Relaxed point defects in SnGeSi8 (Cm)

Each is one defect in a periodic cell, named by the atoms that it adds and removes. Nearby atoms may have rearranged, and its site needn't be the most stable one. Unless it was free, the lattice is the bulk crystal's, which may come from another functional.

One interstitial Si atom (Ge5Si41Sn5, charge +1, atomic moments summing to 0.3 μB), loosely relaxed in r2SCAN:
51
Lattice="-4.7421 0 8.4103 -6.5276 9.8286 -0.0044 -6.5276 -9.8286 -0.0044" pbc="T T T"
Sn -6.118 -6.017 0.633
Sn -6.102 -1.836 0.67
Sn -12.761 -0.007 0.668
Sn -6.227 1.973 0.666
Sn -6.216 5.886 0.682
Si -10.158 -3.944 1.1
Si -3.586 -1.975 1.081
Si -10.218 0.014 1.071
Si -3.698 1.95 1.094
Si -10.131 3.933 1.083
Si -7.56 -3.913 1.494
Si -9.764 -1.942 2.344
Si -3.211 -0.004 2.338
Si -9.739 1.958 2.339
Si -9.746 5.894 2.345
Si -9.784 -5.941 2.358
Si -7.485 -5.981 2.949
Si -14.001 -0.012 2.924
Si -7.469 1.99 2.92
Si -7.474 5.902 2.923
Si -7.468 -1.866 2.979
Si -6.821 -3.934 4.081
Si -13.366 -1.976 4.097
Si -13.35 1.902 4.128
Si -6.845 3.94 4.089
Si -6.822 0.08 4.165
Si -11.004 5.9 4.343
Si -11.019 -5.91 4.363
Si -11.009 -1.945 4.354
Si -4.456 -0.003 4.353
Si -10.99 1.965 4.35
Si -10.369 -7.875 5.524
Si -10.338 -3.93 5.482
Si -10.372 -0.001 5.542
Si -10.394 3.934 5.529
Si -10.39 7.854 5.539
Si -8.068 -3.934 6.113
Si -14.62 -1.964 6.098
Si -14.611 1.965 6.125
Si -8.102 3.93 6.097
Si -8.089 0.012 6.156
Si -14.06 -3.941 7.288
Si -7.464 -1.972 7.308
Si -14.047 -0.016 7.322
Si -7.535 1.98 7.337
Si -13.999 3.922 7.304
Ge -11.687 -7.912 7.515
Ge -11.651 -3.923 7.489
Ge -11.68 0.034 7.535
Ge -11.642 3.935 7.553
Ge -11.633 7.851 7.573

One interstitial Si atom (Ge5Si41Sn5, charge -1, atomic moments summing to 0.4 μB), loosely relaxed in r2SCAN:
51
Lattice="-4.7421 0 8.4103 -6.5276 9.8286 -0.0044 -6.5276 -9.8286 -0.0044" pbc="T T T"
Si -7.829 -5.881 0.21
Sn -6.269 5.939 0.637
Sn -6.22 -2.028 0.666
Sn -12.749 0.087 0.694
Sn -6.242 1.954 0.654
Si -10.258 -3.88 1.038
Si -3.701 1.979 1.042
Si -3.68 -1.942 1.068
Si -10.182 0.012 1.099
Si -9.923 3.969 1.089
Sn -5.701 -6.843 1.425
Si -9.801 -5.859 2.263
Si -9.777 -1.965 2.348
Si -3.256 0.019 2.324
Si -9.738 5.933 2.328
Si -9.608 1.957 2.362
Si -7.487 -1.942 2.911
Si -14.048 0.035 2.933
Si -7.482 5.932 2.924
Si -7.551 -5.833 2.965
Si -7.386 1.974 2.966
Si -6.858 -3.889 4.106
Si -13.398 -1.933 4.083
Si -6.84 -0.008 4.105
Si -13.414 2.001 4.11
Si -6.838 3.97 4.114
Si -11.015 -5.856 4.31
Si -4.49 0.014 4.345
Si -11.016 1.997 4.301
Si -11.018 5.914 4.322
Si -11.042 -1.963 4.36
Si -10.388 -7.833 5.477
Si -10.389 -3.939 5.543
Si -10.443 0.005 5.517
Si -10.393 3.948 5.505
Si -10.413 7.881 5.507
Si -8.104 -3.9 6.129
Si -14.659 -1.913 6.074
Si -8.155 -0.014 6.071
Si -14.651 1.962 6.141
Si -8.109 3.977 6.107
Si -14.051 -3.856 7.281
Si -7.525 -1.947 7.311
Si -14.051 -0.004 7.334
Si -7.608 1.952 7.254
Si -14.021 3.942 7.277
Ge -11.758 -7.847 7.415
Ge -11.651 3.935 7.532
Ge -11.671 7.935 7.529
Ge -11.656 -3.99 7.564
Ge -11.676 -0.045 7.568

One interstitial Si atom (Ge5Si41Sn5, charge -3, atomic moments summing to 0.4 μB), relaxed in r2SCAN:
51
Lattice="-4.7421 0 8.4103 -6.5276 9.8286 -0.0044 -6.5276 -9.8286 -0.0044" pbc="T T T"
Sn -6.195 -2.042 0.64
Sn -6.146 2.014 0.604
Sn -6.203 5.873 0.615
Sn -12.718 0.173 0.677
Si -9.075 3.948 0.941
Si -10.186 -3.924 1.01
Si -3.619 1.941 1.022
Si -3.639 -2.036 1.056
Si -10.169 0.049 1.057
Sn -5.354 -6.025 1.923
Si -9.743 -5.9 2.261
Si -9.742 -1.955 2.252
Si -3.199 -0.054 2.261
Si -9.611 2 2.295
Si -9.731 5.819 2.326
Si -7.477 -2.012 2.897
Si -14.01 0.05 2.916
Si -7.348 1.913 2.888
Si -7.438 5.914 2.888
Si -7.601 -5.891 3.113
Si -13.343 -1.936 4.046
Si -6.804 -0.063 4.063
Si -6.815 3.923 4.059
Si -6.862 -3.934 4.171
Si -10.993 -1.885 4.24
Si -4.469 -0.101 4.243
Si -13.4 1.967 4.172
Si -10.992 -5.894 4.267
Si -10.98 2.021 4.261
Si -10.998 5.889 4.353
Si -10.405 -7.969 5.347
Si -10.396 -3.835 5.384
Si -10.373 0.026 5.484
Si -10.372 7.847 5.547
Si -10.389 3.928 5.552
Si -8.111 3.929 6.038
Si -8.152 -3.86 6.108
Si -14.59 -1.952 6.071
Si -8.082 -0.018 6.077
Si -14.701 1.902 6.104
Si -14.037 -3.948 7.243
Si -7.527 1.965 7.239
Ge -11.697 -7.897 7.332
Si -8.373 -5.901 7.295
Si -7.463 -1.957 7.32
Si -14.007 -0.01 7.313
Ge -11.677 -3.901 7.392
Ge -11.866 3.929 7.53
Ge -11.613 -0.015 7.553
Ge -11.598 7.947 7.6
Si -10.652 -5.911 7.92
